Relaxed structures: Fm-3m Ag(110) on Cmcm FeAl6(001)

4 cells of Ag(110) on 2 of FeAl6(001), with [1-1-2] along [1-10]; the film is strained by +2.7% and −2.8% in the plane and +0.4% along its normal. The learned potential PET-MAD placed the film on the substrate, for up to three pairs of terminations. DFT then relaxed up to 6 Å on each side of the interface, with the rest of the substrate held and the rest of the film rigid, and the same atoms of each slab alone.

The strained slab of Fm-3m Ag(110) alone (Ag32), relaxed in r2SCAN+rVV10:
32
Lattice="4.8765 0 0 1.3798 9.655 0 0 0 23.04" pbc="T T F"
Ag 0.512 1.242 6.534
Ag 2.076 3.656 6.534
Ag 3.64 6.07 6.534
Ag 5.204 8.484 6.534
Ag 2.952 1.241 7.866
Ag 4.516 3.655 7.866
Ag 1.203 6.068 7.866
Ag 2.767 8.482 7.866
Ag 0.514 1.24 9.365
Ag 2.078 3.653 9.365
Ag 3.642 6.067 9.365
Ag 5.206 8.481 9.365
Ag 2.952 1.238 10.793
Ag 4.516 3.652 10.793
Ag 1.204 6.065 10.793
Ag 2.768 8.479 10.793
Ag 0.514 1.237 12.246
Ag 2.078 3.651 12.246
Ag 3.642 6.065 12.246
Ag 5.206 8.479 12.246
Ag 2.952 1.242 13.675
Ag 4.516 3.655 13.675
Ag 1.204 6.069 13.675
Ag 2.768 8.483 13.675
Ag 0.512 1.239 15.175
Ag 2.076 3.652 15.175
Ag 3.64 6.066 15.175
Ag 5.204 8.48 15.175
Ag 2.949 1.24 16.505
Ag 4.513 3.654 16.505
Ag 1.2 6.067 16.505
Ag 2.764 8.481 16.505

The interface (Ag32Al36Fe6), relaxed in r2SCAN+rVV10:
74
Lattice="4.8765 0 0 1.3798 9.655 0 0 0 38.4" pbc="T T F"
Al 0.75 2.541 7.624
Al 2.941 4.451 7.623
Al 1.44 7.369 7.624
Al 3.631 9.278 7.623
Fe 4.741 0.156 7.878
Fe 5.431 4.984 7.878
Al 3.327 1.79 8.732
Al 4.017 6.618 8.732
Al 0.926 0.887 9.868
Al 4.556 4.034 9.868
Al 1.616 5.714 9.868
Al 5.246 8.862 9.868
Al 2.156 3.136 10.643
Al 2.846 7.963 10.643
Al 2.633 0.539 12.004
Al 4.661 2.293 12.003
Fe 0.848 4.644 12.038
Al 3.323 5.366 12.004
Al 5.351 7.121 12.003
Fe 1.538 9.472 12.038
Al 2.167 3.125 13.308
Al 2.856 7.952 13.308
Al 0.971 0.823 14.152
Al 4.586 3.995 14.18
Al 1.603 5.753 14.206
Al 5.314 8.696 14.206
Al 3.421 1.609 14.866
Al 4.02 6.552 15.151
Al 3.552 9.104 16.246
Fe 4.656 0.159 16.335
Al 0.83 2.52 16.276
Al 2.853 4.314 16.255
Fe 5.353 5.002 16.401
Al 1.552 7.332 16.574
Al 3.255 1.773 17.437
Al 4.066 6.505 17.832
Al 0.98 0.822 18.499
Al 4.35 3.906 18.45
Al 1.686 5.343 18.611
Al 4.986 9.018 18.575
Al 2.597 7.812 19.558
Al 3.231 1.881 20.008
Ag 0.94 2.906 20.377
Ag 5 7.059 20.491
Ag 3.186 4.763 20.715
Ag 0.024 0.072 20.876
Ag 2.46 7.277 22.146
Ag 2.473 0.105 22.203
Ag 0.741 4.945 22.26
Ag 3.949 2.513 22.397
Ag 4.825 7.353 23.594
Ag 0.067 0.082 23.687
Ag 1.542 2.533 23.68
Ag 3.182 4.948 23.669
Ag 2.499 0.105 25.101
Ag 0.744 4.953 25.126
Ag 2.346 7.347 25.093
Ag 4.029 2.53 25.174
Ag 0.057 0.113 26.557
Ag 1.621 2.527 26.557
Ag 3.185 4.94 26.557
Ag 4.749 7.354 26.557
Ag 2.495 0.117 27.986
Ag 4.059 2.531 27.986
Ag 0.747 4.944 27.986
Ag 2.311 7.358 27.986
Ag 0.055 0.114 29.486
Ag 1.619 2.528 29.486
Ag 3.183 4.941 29.486
Ag 4.747 7.355 29.486
Ag 2.492 0.115 30.817
Ag 4.056 2.529 30.817
Ag 0.744 4.943 30.817
Ag 2.308 7.356 30.817

The interface (Ag32Al36Fe6), relaxed in r2SCAN+rVV10:
74
Lattice="4.8765 0 0 1.3798 9.655 0 0 0 38.4" pbc="T T F"
Al 3.418 1.676 7.285
Al 4.108 6.504 7.285
Al 0.915 2.514 8.46
Al 2.944 4.271 8.468
Al 1.605 7.342 8.46
Al 3.634 9.099 8.468
Fe 4.707 0.196 8.67
Fe 5.397 5.023 8.67
Al 3.4 1.702 9.904
Al 4.09 6.529 9.904
Al 0.969 0.858 10.717
Al 4.581 3.987 10.718
Al 1.659 5.686 10.717
Al 5.271 8.814 10.718
Al 2.154 3.139 11.563
Al 2.844 7.967 11.563
Al 2.644 0.528 12.88
Al 4.669 2.285 12.88
Fe 0.85 4.643 12.88
Al 3.334 5.356 12.88
Al 5.359 7.113 12.88
Fe 1.54 9.471 12.88
Al 2.167 3.125 14.193
Al 2.856 7.952 14.193
Al 4.592 3.955 15.043
Al 1.684 5.648 15.015
Al 0.991 0.87 15.099
Al 5.247 8.887 15.059
Al 4.117 6.532 15.859
Al 3.38 1.753 16.069
Fe 5.418 5.021 17.145
Al 1.629 7.402 17.061
Al 2.933 4.311 17.168
Fe 4.748 0.203 17.281
Al 0.888 2.554 17.292
Al 3.662 9.199 17.343
Al 4.066 6.654 18.483
Al 3.39 1.706 18.8
Al 1.72 5.721 19.176
Al 4.488 4.137 19.344
Al 5.635 8.513 19.415
Al 0.971 0.934 19.544
Ag 2.812 7.356 20.914
Ag 2.869 0.145 21.173
Ag 4.46 2.465 21.255
Ag 1.163 4.814 21.406
Ag 0.459 0.041 22.504
Ag 5.189 7.325 22.473
Ag 3.593 4.901 22.634
Ag 2.033 2.447 22.697
Ag 2.742 7.3 23.93
Ag 2.914 0.034 24.034
Ag 4.473 2.461 24.081
Ag 1.166 4.892 24.134
Ag 5.172 7.299 25.448
Ag 0.483 0.03 25.459
Ag 2.041 2.452 25.535
Ag 3.603 4.894 25.517
Ag 2.916 0.047 26.936
Ag 4.48 2.461 26.936
Ag 1.168 4.875 26.936
Ag 2.732 7.289 26.936
Ag 0.478 0.051 28.365
Ag 2.042 2.465 28.365
Ag 3.606 4.879 28.365
Ag 5.17 7.293 28.365
Ag 2.914 0.049 29.865
Ag 4.478 2.462 29.865
Ag 1.166 4.876 29.865
Ag 2.73 7.29 29.865
Ag 0.475 0.05 31.196
Ag 2.039 2.463 31.196
Ag 3.603 4.877 31.196
Ag 5.167 7.291 31.196
